Relaxed point defects in Rb2Ba4Ti2O9 (I4/m)

Each is one defect in a periodic cell, named by the atoms that it adds and removes. Nearby atoms may have rearranged, and its site needn't be the most stable one. Unless it was free, the lattice is the bulk crystal's, which may come from another functional.

One interstitial O atom (Ba16O37Rb8Ti8), relaxed in r2SCAN with the lattice free:
69
Lattice="7.5857 7.5857 0 7.5857 -7.5857 0 -22.7572 0 -11.389" pbc="T T T"
Ba -16.412 -2.288 -11.38
Ba -20.46 -1.228 -11.38
Ba -9.886 1.25 -11.38
Ba -13.934 2.309 -11.38
O -12.161 -6.442 -9.751
O -14.04 -3.001 -9.751
O -10.6 -1.122 -9.751
O -16.306 3.023 -9.751
O -18.182 -1.182 -9.713
O -12.165 1.204 -9.713
O -8.781 3.019 -9.713
O -13.98 4.588 -9.713
Rb -11.38 -3.782 -8.924
Ti -7.578 -3.771 -8.555
Ti -11.391 0.02 -8.555
Ti -3.784 0.002 -8.555
Rb -11.38 3.804 -8.565
Ti -7.597 3.793 -8.555
Rb -15.173 0.011 -8.541
Rb -7.587 0.011 -8.541
O -6.816 -4.945 -7.378
O -8.339 -2.584 -7.394
O -4.958 -0.76 -7.378
O -12.579 -0.741 -7.394
O -10.217 0.782 -7.378
O -2.596 0.763 -7.394
O -6.835 2.605 -7.394
O -8.358 4.967 -7.378
O -3.794 3.804 -6.442
Ba -5.052 -6.078 -5.711
Ba -1.499 -5.04 -5.711
O -3.794 -3.782 -5.711
Ba -6.09 -2.524 -5.711
Ba -2.537 -1.486 -5.711
Ba -5.06 1.504 -5.711
Ba -1.495 2.539 -5.711
Ba -6.094 5.069 -5.711
Ba -2.529 6.103 -5.711
O -3.794 3.804 -4.979
O 0.75 -4.98 -4.028
O -0.773 -2.619 -4.043
O -4.958 -0.76 -4.043
O 2.593 -0.741 -4.028
O -2.596 0.763 -4.028
O 4.954 0.782 -4.043
O 0.769 2.641 -4.043
O -0.754 5.002 -4.028
Ti -0.011 -3.793 -2.867
Ti -3.784 0.002 -2.867
Rb -0.002 0.011 -2.881
Ti 3.781 0.02 -2.867
Rb 7.584 0.011 -2.881
Ti 0.008 3.815 -2.867
Rb 3.791 3.804 -2.857
Rb 3.791 -3.782 -2.497
O 6.451 -4.563 -1.671
O 1.131 -3.001 -1.671
O 4.572 -1.122 -1.671
O 10.596 1.144 -1.671
O 3.007 1.204 -1.709
O 6.391 3.019 -1.709
O 1.192 4.588 -1.709
O 4.576 6.403 -1.709
Ba 8.823 -5.276 -0.041
Ba 9.883 -1.228 -0.041
O -0.002 0.011 -0.016
O 7.584 0.011 -0.016
Ba 5.286 1.25 -0.041
Ba 6.345 5.298 -0.041
